Relaxed structures from a DFT study of OH adsorbed on bare α-quartz SiO2(0001), closed by siloxane bridges

They can include metastable forms and reference structures, such as a clean host or a free molecule. Learned potentials proposed many of the starting structures, and made any amorphous part.

A slab (H15O78Si35, net moment 1 μB), relaxed in r2SCAN+rVV10 with the first 56 atoms held:
128
Lattice="12.8783 0 0 -6.4392 11.153 0 0 0 25" pbc="T T F"
O 4.898 0.035 5
H 0.004 0.703 5.009
O 0.299 1.628 5
H 8.283 2.296 5.009
O 8.578 3.221 5
H 3.683 3.89 5.009
O 3.978 4.815 5
H -0.916 5.483 5.009
O -0.621 6.408 5
H 7.363 7.076 5.009
O 7.658 8.001 5
H 2.764 8.669 5.009
O 3.058 9.595 5
H -1.836 10.263 5.009
H 6.634 0.006 5.192
H 2.035 1.599 5.192
H 10.314 3.192 5.192
H 5.714 4.786 5.192
H 1.115 6.379 5.192
H -3.485 7.972 5.192
H 4.794 9.565 5.192
O 7.541 0.274 5.441
O 2.942 1.867 5.441
O -1.658 3.46 5.441
O 6.621 5.053 5.441
O 2.022 6.647 5.441
O -2.578 8.24 5.441
O 5.701 9.833 5.441
Si 4.106 0.968 6.098
Si -0.493 2.562 6.098
Si 7.786 4.155 6.098
Si 3.187 5.748 6.098
Si -1.413 7.341 6.098
Si 6.866 8.935 6.098
Si 2.267 10.528 6.098
O 9.677 0.513 6.697
O 5.077 2.107 6.697
O 0.478 3.7 6.697
O 8.757 5.293 6.697
O 4.157 6.887 6.697
O -0.442 8.48 6.697
O -5.042 10.073 6.697
O -0.869 1.538 7.291
O 7.41 3.131 7.291
O 2.81 4.724 7.291
O -1.789 6.317 7.291
O 6.49 7.911 7.291
O 1.891 9.504 7.291
O -2.709 11.097 7.291
Si 10.744 0.739 7.89
Si 6.144 2.333 7.89
Si 1.545 3.926 7.89
Si -3.054 5.519 7.89
Si 5.224 7.113 7.89
Si 0.625 8.706 7.89
Si -3.974 10.299 7.89
O 5.634 5.652 8.42
O 6.542 0.88 8.453
O 1.927 2.471 8.453
O 10.225 4.067 8.454
O 1.053 7.265 8.481
O -3.49 8.892 8.523
O 4.684 10.432 8.458
O 10.19 1.586 9.149
O 5.525 3.165 9.126
O 9.155 6.368 9.081
O 4.623 7.929 9.139
O 0.029 9.541 9.132
O -4.623 11.13 9.105
O 0.976 4.753 9.162
Si 1.817 1.467 9.704
Si 10.163 3.093 9.73
Si 5.5 4.675 9.685
Si 0.631 6.245 9.663
Si -3.606 7.83 9.731
Si 4.591 9.435 9.716
Si 0.017 11.043 9.714
O -0.978 6.093 9.979
O 4.15 4.852 10.582
O 3.263 9.516 10.644
O 7.696 0.267 10.682
O 0.507 1.576 10.656
O 3.07 1.793 10.665
O 8.841 3.196 10.669
O -1.477 3.492 10.7
O 6.727 5.015 10.676
O -2.327 7.998 10.738
O 7.965 8.01 10.673
O 5.824 9.783 10.7
O -1.303 11.134 10.655
O 1.385 6.711 11.003
Si 4.093 4.656 12.205
Si 7.817 0.343 12.298
Si 0.452 1.443 12.283
Si 3.206 1.9 12.274
Si 8.767 3.062 12.294
Si -1.374 3.589 12.315
Si 6.843 5.111 12.289
Si 7.898 7.816 12.29
Si 3.178 9.325 12.263
Si 5.941 9.848 12.315
Si -1.342 10.979 12.28
Si -2.208 8.193 12.356
Si 1.993 6.638 12.493
O 4.216 3.098 12.61
O 3.128 7.768 12.642
O 8.837 1.507 12.715
O 7.895 6.255 12.683
O -1.228 9.424 12.677
O -5.969 11.053 12.73
O 3.756 0.497 12.845
O -0.872 2.144 12.838
O 7.403 3.704 12.841
O -0.343 4.706 12.82
O 2.701 5.215 12.75
O 1.88 10.065 12.836
O 6.356 0.608 12.92
O 1.752 2.164 12.916
O 10.033 3.837 12.932
O 5.367 5.398 12.878
O -3.684 8.531 12.922
O 6.559 8.472 12.866
O 4.471 10.01 12.944
O -1.717 6.875 13.096
O 0.866 6.848 13.621
Si -0.524 6.031 13.747
O -0.917 5.713 15.273
H -0.256 5.353 15.866

A slab (H15O78Si35, net moment 1 μB), relaxed in r2SCAN+rVV10 with the first 56 atoms held:
128
Lattice="12.8783 0 0 -6.4392 11.153 0 0 0 25" pbc="T T F"
O 4.898 0.035 5
H 0.004 0.703 5.009
O 0.299 1.628 5
H 8.283 2.296 5.009
O 8.578 3.221 5
H 3.683 3.89 5.009
O 3.978 4.815 5
H -0.916 5.483 5.009
O -0.621 6.408 5
H 7.363 7.076 5.009
O 7.658 8.001 5
H 2.764 8.669 5.009
O 3.058 9.595 5
H -1.836 10.263 5.009
H 6.634 0.006 5.192
H 2.035 1.599 5.192
H 10.314 3.192 5.192
H 5.714 4.786 5.192
H 1.115 6.379 5.192
H -3.485 7.972 5.192
H 4.794 9.565 5.192
O 7.541 0.274 5.441
O 2.942 1.867 5.441
O -1.658 3.46 5.441
O 6.621 5.053 5.441
O 2.022 6.647 5.441
O -2.578 8.24 5.441
O 5.701 9.833 5.441
Si 4.106 0.968 6.098
Si -0.493 2.562 6.098
Si 7.786 4.155 6.098
Si 3.187 5.748 6.098
Si -1.413 7.341 6.098
Si 6.866 8.935 6.098
Si 2.267 10.528 6.098
O 9.677 0.513 6.697
O 5.077 2.107 6.697
O 0.478 3.7 6.697
O 8.757 5.293 6.697
O 4.157 6.887 6.697
O -0.442 8.48 6.697
O -5.042 10.073 6.697
O -0.869 1.538 7.291
O 7.41 3.131 7.291
O 2.81 4.724 7.291
O -1.789 6.317 7.291
O 6.49 7.911 7.291
O 1.891 9.504 7.291
O -2.709 11.097 7.291
Si 10.744 0.739 7.89
Si 6.144 2.333 7.89
Si 1.545 3.926 7.89
Si -3.054 5.519 7.89
Si 5.224 7.113 7.89
Si 0.625 8.706 7.89
Si -3.974 10.299 7.89
O 5.637 5.653 8.421
O 6.544 0.881 8.453
O 1.926 2.471 8.454
O 10.223 4.066 8.453
O 1.056 7.267 8.485
O -3.492 8.89 8.519
O 4.685 10.433 8.461
O 10.183 1.585 9.146
O 5.526 3.166 9.126
O 9.154 6.367 9.081
O 4.623 7.93 9.139
O 0.03 9.543 9.131
O -4.621 11.129 9.105
O 0.977 4.755 9.161
Si 1.818 1.466 9.705
Si 10.159 3.091 9.727
Si 5.501 4.676 9.685
Si 0.631 6.246 9.665
Si -3.606 7.83 9.728
Si 4.591 9.434 9.717
Si 0.019 11.044 9.714
O -0.981 6.094 9.968
O 4.152 4.854 10.581
O 3.263 9.514 10.646
O 7.698 0.268 10.681
O 0.509 1.573 10.657
O 3.073 1.793 10.664
O 8.841 3.199 10.671
O -1.479 3.483 10.693
O 6.729 5.013 10.678
O -2.325 8.003 10.731
O 7.966 8.009 10.673
O 5.824 9.781 10.702
O -1.301 11.135 10.655
O 1.374 6.712 11.011
Si 4.093 4.657 12.205
Si 7.819 0.343 12.298
Si 0.455 1.442 12.285
Si 3.208 1.9 12.274
Si 8.77 3.063 12.295
Si -1.369 3.585 12.306
Si 6.843 5.112 12.29
Si 7.901 7.817 12.289
Si -2.203 8.194 12.348
Si 3.177 9.322 12.265
Si 5.942 9.847 12.317
Si -1.34 10.98 12.28
Si 1.987 6.634 12.501
O 4.22 3.098 12.607
O 3.121 7.766 12.646
O 8.839 1.509 12.716
O 2.699 5.212 12.746
O 7.896 6.256 12.686
O -1.225 9.423 12.674
O -5.968 11.052 12.732
O 3.758 0.496 12.844
O -0.872 2.142 12.835
O 7.409 3.709 12.848
O -0.342 4.708 12.799
O 1.881 10.067 12.837
O 6.358 0.61 12.92
O 1.755 2.163 12.915
O 10.039 3.837 12.935
O 5.367 5.399 12.878
O -3.679 8.527 12.921
O 6.563 8.472 12.867
O 4.471 10.005 12.946
O -1.714 6.87 13.08
O 0.863 6.841 13.633
Si -0.521 6.021 13.742
O -0.802 5.679 15.287
H -1.691 5.441 15.556
